Relaxed structures: CoOsF6

In CoOsF6, one Co atom in 4 was replaced by Cr, Zn or Au. All runs used one cell of 32 atoms, in which the atoms and the lattice relaxed.

Cr substituting for Co in CoOsF6 (R-3), 1 in 4, spin-polarized, relaxed in r2SCAN:
{"group": "R-3", "cell": {"a": 10.013, "c": 13.855}, "sites": [["Co", "9e", 0, 0.5, 0], ["Cr", "3a", 0, 0, 0], ["F", "18f", 0.0013, 0.3207, 0.75], ["F", "18f", 0.0058, 0.8247, 0.7522], ["F", "18f", 0.0103, 0.848, 0.417], ["F", "18f", 0.0136, 0.1629, 0.9186], ["Os", "3b", 0, 0, 0.5], ["Os", "9d", 0, 0.5, 0.5]]}

Cr substituting for Co in CoOsF6 (R-3), 1 in 4, spin-polarized, relaxed in PBEsol:
{"group": "R-3", "cell": {"a": 10.159, "c": 13.692}, "sites": [["Co", "9e", 0, 0.5, 0], ["Cr", "3a", 0, 0, 0], ["F", "18f", 0.0011, 0.8136, 0.7514], ["F", "18f", 0.0017, 0.3124, 0.751], ["F", "18f", 0.0164, 0.8532, 0.4177], ["F", "18f", 0.019, 0.1647, 0.9189], ["Os", "3b", 0, 0, 0.5], ["Os", "9d", 0, 0.5, 0.5]]}

Cr substituting for Co in CoOsF6 (R-3), 1 in 4, spin-polarized, relaxed in r2SCAN+rVV10:
{"group": "R-3", "cell": {"a": 9.818, "c": 13.851}, "sites": [["Co", "9e", 0, 0.5, 0], ["Cr", "3a", 0, 0, 0], ["F", "18f", 0.0009, 0.3263, 0.75], ["F", "18f", 0.0041, 0.8418, 0.4169], ["F", "18f", 0.0054, 0.8304, 0.7523], ["F", "18f", 0.0077, 0.163, 0.9189], ["Os", "3b", 0, 0, 0.5], ["Os", "9d", 0, 0.5, 0.5]]}

Zn substituting for Co in CoOsF6 (R-3), 1 in 4, spin-polarized, relaxed in r2SCAN:
{"group": "R-3", "cell": {"a": 10.128, "c": 13.779}, "sites": [["Co", "9e", 0, 0.5, 0], ["F", "18f", 0.0048, 0.3228, 0.7491], ["F", "18f", 0.0078, 0.8207, 0.7481], ["F", "18f", 0.0154, 0.8483, 0.4212], ["F", "18f", 0.0164, 0.1701, 0.9142], ["Os", "3b", 0, 0, 0.5], ["Os", "9d", 0, 0.5, 0.5], ["Zn", "3a", 0, 0, 0]]}

Zn substituting for Co in CoOsF6 (R-3), 1 in 4, spin-polarized, relaxed in PBEsol:
{"group": "R-3", "cell": {"a": 10.302, "c": 13.718}, "sites": [["Co", "9e", 0, 0.5, 0], ["F", "18f", 0.0034, 0.8079, 0.7504], ["F", "18f", 0.004, 0.3103, 0.7498], ["F", "18f", 0.021, 0.1692, 0.9139], ["F", "18f", 0.0242, 0.8599, 0.4182], ["Os", "3b", 0, 0, 0.5], ["Os", "9d", 0, 0.5, 0.5], ["Zn", "3a", 0, 0, 0]]}

Zn substituting for Co in CoOsF6 (R-3), 1 in 4, spin-polarized, relaxed in r2SCAN+rVV10:
{"group": "R-3", "cell": {"a": 9.889, "c": 13.806}, "sites": [["Co", "9e", 0, 0.5, 0], ["F", "18f", 0.0033, 0.342, 0.4153], ["F", "18f", 0.0073, 0.8278, 0.7482], ["F", "18f", 0.0084, 0.8406, 0.4214], ["F", "18f", 0.0099, 0.1701, 0.9142], ["Os", "3b", 0, 0, 0.5], ["Os", "9d", 0, 0.5, 0.5], ["Zn", "3a", 0, 0, 0]]}

Au substituting for Co in CoOsF6 (R-3), 1 in 4, spin-polarized, relaxed in r2SCAN:
{"group": "R-3", "cell": {"a": 10.022, "c": 14.45}, "sites": [["Au", "3a", 0, 0, 0], ["Co", "9e", 0, 0.5, 0], ["F", "18f", 0.0028, 0.8162, 0.7504], ["F", "18f", 0.0077, 0.36, 0.4069], ["F", "18f", 0.0079, 0.8222, 0.1046], ["F", "18f", 0.0215, 0.8566, 0.4213], ["Os", "3b", 0, 0, 0.5], ["Os", "9d", 0, 0.5, 0.5]]}

Au substituting for Co in CoOsF6 (R-3), 1 in 4, spin-polarized, relaxed in PBEsol:
{"group": "R-3", "cell": {"a": 10.297, "c": 14.164}, "sites": [["Au", "3a", 0, 0, 0], ["Co", "9e", 0, 0.5, 0], ["F", "18f", 0.0004, 0.8256, 0.1037], ["F", "18f", 0.0007, 0.8036, 0.7537], ["F", "18f", 0.0133, 0.3682, 0.4065], ["F", "18f", 0.0378, 0.8699, 0.4199], ["Os", "3b", 0, 0, 0.5], ["Os", "9d", 0, 0.5, 0.5]]}

Au substituting for Co in CoOsF6 (R-3), 1 in 4, spin-polarized, relaxed in r2SCAN+rVV10:
{"group": "R-3", "cell": {"a": 9.83, "c": 14.444}, "sites": [["Au", "3a", 0, 0, 0], ["Co", "9e", 0, 0.5, 0], ["F", "18f", 0.0024, 0.3543, 0.407], ["F", "18f", 0.0042, 0.8225, 0.7489], ["F", "18f", 0.013, 0.8231, 0.1049], ["F", "18f", 0.0155, 0.8502, 0.4215], ["Os", "3b", 0, 0, 0.5], ["Os", "9d", 0, 0.5, 0.5]]}
